Relaxed structures from a DFT study of the C11b WSi2(110) / about 10 Å of melt-quenched TaN / C11b WSi2(110) junction

They can include metastable forms and reference structures, such as a clean host or a free molecule. Learned potentials proposed many of the starting structures, and made any amorphous part.

One of the parted halves (37 N, 50 Si, 37 Ta and 25 W atoms), relaxed in r2SCAN with the first 30 atoms held:
149
Lattice="7.8511 0 0 -3.8469 11.2863 0 0 0 44" pbc="T T F"
W 1.971 1.129 6.5
Si 4.582 1.139 6.5
Si 7.211 1.118 6.5
Si 0.672 3.396 6.5
Si 3.301 3.376 6.5
W 5.912 3.386 6.5
Si -0.609 5.633 6.5
W 2.002 5.643 6.5
Si 4.613 5.653 6.5
W -1.908 7.9 6.5
Si 0.703 7.911 6.5
Si 3.332 7.89 6.5
Si -0.578 10.147 6.5
Si -3.206 10.168 6.5
W 2.034 10.158 6.5
W 0 0 8.771
Si 2.611 0.01 8.771
Si 1.33 2.247 8.771
W 3.941 2.257 8.771
Si 6.552 2.267 8.771
W 0.031 4.514 8.771
Si 2.643 4.525 8.771
Si 5.271 4.504 8.771
Si -1.267 6.782 8.771
Si 1.362 6.762 8.771
W 3.973 6.772 8.771
Si -2.548 9.019 8.771
W 0.063 9.029 8.771
Si 2.674 9.039 8.771
Si 1.393 11.276 8.771
W 1.981 1.134 11.013
Si 4.588 1.132 11.029
Si 7.213 1.12 11.032
Si 0.671 3.4 11.041
Si 3.303 3.383 11.01
W 5.915 3.384 11.037
Si -0.617 5.644 11.041
W 2.003 5.647 11.035
W -1.907 7.898 11.045
Si -0.589 10.142 11.037
W 2.024 10.14 11.022
Si 4.62 5.651 11.058
Si 0.701 7.908 11.057
Si 3.334 7.891 11.054
Si -3.206 10.16 11.059
Si 1.427 11.235 13.246
W 4.003 11.255 13.229
Si 1.304 2.235 13.266
W 3.952 2.266 13.251
Si 6.595 2.278 13.344
W 0.026 4.545 13.29
Si 2.66 4.504 13.277
Si 1.357 6.769 13.324
W 3.981 6.767 13.337
W 0.054 9.029 13.337
Si -1.246 11.284 13.287
Si 5.282 4.515 13.364
Si -1.279 6.787 13.374
Si -2.582 9.032 13.374
Si 2.685 9.034 13.367
Si 4.919 1.151 15.219
W 1.897 1.118 15.406
Si 0.649 3.31 15.422
W 2.048 5.544 15.487
Si 3.232 3.22 15.637
W 5.956 3.43 15.627
Si 4.606 5.632 15.639
Si 3.232 7.849 15.621
Si 0.66 7.957 15.619
W 1.998 10.185 15.612
Si -0.661 10.255 15.585
Si -0.49 5.687 15.724
W -1.931 7.989 15.664
Si -3.282 10.288 15.685
Si 7.222 1.194 16.316
N 4.384 2.93 17.084
Ta 3.81 0.858 17.487
Ta 1.736 6.765 17.805
Ta 0.437 4.201 17.867
Ta -1.89 6.093 17.933
N -1.875 8.128 17.855
Ta -0.123 9.186 17.929
Ta 3.976 8.652 17.987
Ta 3.428 4.455 18.187
N 1.955 2.919 18.389
N 3.76 6.543 18.442
Ta 2.301 10.869 18.431
Ta 0.95 1.068 18.457
Ta 6.034 2.608 18.5
N -1.334 11.019 18.576
N 1.859 8.72 18.661
N 5.279 4.506 19.204
N 7.038 1.041 19.569
N 4.258 1.777 19.645
N -0.24 9.242 20.097
N 4.198 8.539 20.173
Ta 3.655 0.013 20.29
N 3.019 4.606 20.289
Ta 1.813 3.133 20.433
Ta -0.763 5.062 20.363
Ta 4.055 6.317 20.51
N 1.853 10.53 20.623
N 1.466 0.928 20.678
Ta 1.604 8.429 20.71
Ta 3.977 10.529 20.794
Ta -1.646 8.197 20.885
Ta 4.646 3.367 21.039
Ta -0.594 2.096 21.368
N -0.159 6.735 21.412
N 0.369 3.914 21.657
N 5.377 5.063 21.727
N 2.681 7.045 21.827
N -2.44 9.728 22.15
N 2.91 2.825 22.267
N 3.66 0.071 22.439
N 5.655 2.3 22.487
N 7.399 0.403 22.626
Ta 1.686 0.635 22.766
Ta 1.758 10.607 22.764
Ta 3.959 8.249 22.883
N 0.882 8.8 22.922
Ta -1.795 6.388 23.036
Ta 1.181 6.749 23.236
Ta 1.354 3.601 23.441
Ta -1.037 9.203 23.566
Ta 4.035 1.954 23.678
N 2.459 5.273 24.083
N 3.095 9.678 24.118
N -0.191 5.525 24.162
Ta 6.841 1.584 24.434
N 5.164 0.277 24.586
N -2.493 7.948 24.564
N -1.789 10.822 24.736
N 5.285 2.752 25.188
Ta 3.831 6.385 25.215
Ta 1.782 8.566 25.24
N 0.242 3.142 25.254
Ta 6.281 4.47 25.256
Ta 1.612 1.621 25.51
Ta -0.826 7.222 25.629
Ta 4.324 9.885 25.567
Ta 1.183 4.995 25.741
N 7.672 0.453 25.921
Ta -0.082 11.153 25.862
N -0.092 9.036 25.965
N 3.37 8.288 26.349
Ta 3.745 3.191 26.373
N 4.841 5.144 26.392
N 3.286 1.39 27.037

One of the parted halves (37 N, 50 Si, 37 Ta and 25 W atoms), relaxed in r2SCAN with the first 30 atoms held:
149
Lattice="7.8511 0 0 -3.8469 11.2863 0 0 0 44" pbc="T T F"
W 1.971 1.129 6.5
Si 4.582 1.139 6.5
Si 7.211 1.118 6.5
Si 0.672 3.396 6.5
Si 3.301 3.376 6.5
W 5.912 3.386 6.5
Si -0.609 5.633 6.5
W 2.002 5.643 6.5
Si 4.613 5.653 6.5
W -1.908 7.9 6.5
Si 0.703 7.911 6.5
Si 3.332 7.89 6.5
Si -0.578 10.147 6.5
Si -3.206 10.168 6.5
W 2.034 10.158 6.5
W 0 0 8.771
Si 2.611 0.01 8.771
Si 1.33 2.247 8.771
W 3.941 2.257 8.771
Si 6.552 2.267 8.771
W 0.031 4.514 8.771
Si 2.643 4.525 8.771
Si 5.271 4.504 8.771
Si -1.267 6.782 8.771
Si 1.362 6.762 8.771
W 3.973 6.772 8.771
Si -2.548 9.019 8.771
W 0.063 9.029 8.771
Si 2.674 9.039 8.771
Si 1.393 11.276 8.771
W 1.977 1.134 11.045
Si 4.58 1.138 11.027
Si 7.213 1.122 11.031
Si 0.678 3.388 11.036
Si 3.295 3.381 11.043
W 5.91 3.385 11.045
Si -0.607 5.629 11.036
W 2.001 5.641 11.046
Si 4.608 5.651 11.041
W -1.907 7.899 11.035
Si 0.704 7.91 11.038
Si 3.332 7.89 11.034
Si -3.204 10.169 11.036
Si -0.582 10.155 11.028
W 2.032 10.155 11.034
W 0.018 0.008 13.286
W 3.93 2.264 13.319
Si 6.571 2.255 13.305
W 0.048 4.51 13.312
Si 5.259 4.51 13.307
Si -1.276 6.774 13.28
Si 1.367 6.77 13.307
W 3.95 6.758 13.314
Si -2.551 9.026 13.287
W 0.052 9.028 13.309
Si 2.677 9.027 13.302
Si 1.387 11.282 13.276
Si 2.615 -0.001 13.354
Si 1.317 2.245 13.364
Si 2.631 4.53 13.376
Si -0.542 5.66 15.444
Si 4.668 1.123 15.467
W 5.903 3.392 15.531
W -1.931 7.879 15.519
Si 0.631 7.881 15.495
Si -3.207 10.115 15.504
W 2.052 10.183 15.452
W 1.916 1.079 15.621
Si 3.26 3.279 15.554
Si 4.689 5.675 15.601
Si 3.35 7.954 15.615
Si 7.18 1.102 15.668
Si 0.582 3.322 15.691
W 2.02 5.625 15.708
Si -0.59 10.122 15.725
Ta 1.658 8.683 17.69
Ta 4.002 0.466 17.828
N 1.972 0.988 17.822
Ta 4.464 4.007 17.779
N 2.693 5.119 17.776
Ta -3.74 11.069 17.846
Ta -1.246 5.831 17.867
Ta 3.891 6.865 17.903
Ta 1.904 3.07 17.966
Ta 6.91 2.588 18.056
Ta -1.159 8.803 18.052
N 0.17 4.349 18.62
N 0.171 7.335 18.658
N 5.956 0.871 18.756
N 3.222 9.346 18.786
N 0.507 10.008 18.828
Ta 1.452 5.937 19.097
N -2.282 7.276 19.065
N -2.31 10.172 19.246
N 5.585 3.452 19.573
Ta 1.267 1.008 20.051
N 3.213 6.785 20.098
N 2.23 2.745 20.167
Ta 2.216 10.751 20.169
Ta 4.727 5.314 20.344
Ta 4.397 8.613 20.264
Ta 4.234 2.139 20.384
Ta -0.543 4.094 20.55
Ta -0.809 7.199 20.647
Ta -0.635 10.175 20.556
N 0.792 5.819 21.045
N 7.429 0.657 21.211
N 4.612 0.337 21.316
N 0.627 8.647 21.262
N -1.9 8.755 21.621
N 3.894 4.048 21.657
N -1.685 5.394 21.762
Ta 2.111 7.353 21.82
N 3.147 9.37 21.766
N 0.358 3.507 22.224
N 1.711 1.138 22.391
Ta 2.328 3.097 22.385
Ta -2.918 10.529 22.358
Ta -0.544 1.838 22.953
Ta 3.578 0.531 23.054
Ta -0.013 5.44 23.074
Ta -0.45 8.752 23.146
N 3.669 7.27 23.172
Ta 5.227 4.141 23.293
N 0.982 7.208 23.722
Ta 2.774 9.307 23.828
N 5.436 2.083 23.859
N 0.961 10.198 23.919
N 3.695 11.113 24.015
Ta 2.656 5.898 24.392
Ta 5.12 7.45 24.54
N -1.487 5.693 24.592
N 0.388 2.447 24.701
N 3.43 4.073 24.845
Ta -2.506 10.318 25.022
N 2.672 0.443 25.331
Ta 3.804 2.125 25.262
N -1.216 8.792 25.396
Ta 0.032 7.166 25.484
N 3.921 8.861 25.598
Ta 6.446 2.154 25.73
Ta 0.949 3.975 25.774
Ta 0.387 10.405 25.782
Ta 5.251 4.739 25.96
N 5.21 0.705 26.343
N 1.666 5.88 26.3
N -0.889 3.891 26.637
Ta 2.741 7.578 26.578
N 1.169 8.657 26.592

One of the parted halves (50 Si and 25 W atoms), relaxed in r2SCAN with the first 30 atoms held:
75
Lattice="7.8511 0 0 -3.8469 11.2863 0 0 0 44" pbc="T T F"
Si 0.209 0.261 35.184
W 2.82 0.271 35.184
Si 5.431 0.282 35.184
Si 1.521 2.539 35.184
Si 4.15 2.518 35.184
W 6.761 2.529 35.184
Si 0.24 4.776 35.184
W 2.851 4.786 35.184
Si 5.462 4.796 35.184
W -1.059 7.043 35.184
Si 4.181 7.033 35.184
Si 1.553 7.053 35.184
Si -2.357 9.311 35.184
Si 0.272 9.29 35.184
W 2.883 9.3 35.184
Si -0.45 1.41 37.455
Si 2.179 1.39 37.455
W 4.79 1.4 37.455
Si 6.12 3.647 37.455
W 0.881 3.657 37.455
Si 3.492 3.668 37.455
Si -0.418 5.925 37.455
Si 2.211 5.904 37.455
W 4.822 5.915 37.455
Si -1.699 8.162 37.455
W 0.912 8.172 37.455
Si 3.523 8.182 37.455
W -2.998 10.429 37.455
Si -0.387 10.439 37.455
Si 2.242 10.419 37.455
Si -0.464 1.442 28.341
Si 2.197 1.363 28.34
Si 6.137 3.621 28.34
Si 3.476 3.699 28.341
Si 2.228 5.878 28.339
Si -0.433 5.957 28.34
Si -1.683 8.135 28.34
Si 3.508 8.214 28.34
Si 2.259 10.393 28.341
Si -0.402 10.471 28.341
W 4.792 1.403 28.493
W 0.881 3.661 28.494
W 4.823 5.918 28.494
W 0.913 8.176 28.493
W -2.996 10.433 28.494
Si 0.209 0.266 30.625
Si 5.433 0.283 30.625
Si 1.524 2.54 30.625
Si 4.15 2.523 30.625
Si 0.24 4.78 30.625
Si 5.465 4.797 30.625
Si 4.181 7.038 30.625
Si 1.555 7.055 30.625
Si -2.355 9.312 30.625
Si 0.272 9.295 30.625
W 2.821 0.275 30.68
W 6.762 2.532 30.679
W 2.852 4.789 30.678
W -1.058 7.047 30.679
W 2.884 9.304 30.679
Si -0.445 1.405 32.912
Si 2.176 1.399 32.912
W 4.791 1.402 32.928
W 0.881 3.659 32.928
Si 3.497 3.662 32.912
Si 6.117 3.656 32.912
Si -0.413 5.919 32.912
Si 2.207 5.913 32.912
W 4.822 5.916 32.928
Si -1.703 8.17 32.912
W 0.913 8.174 32.928
Si 3.528 8.177 32.912
W -2.997 10.431 32.928
Si -0.382 10.434 32.912
Si 2.239 10.428 32.912
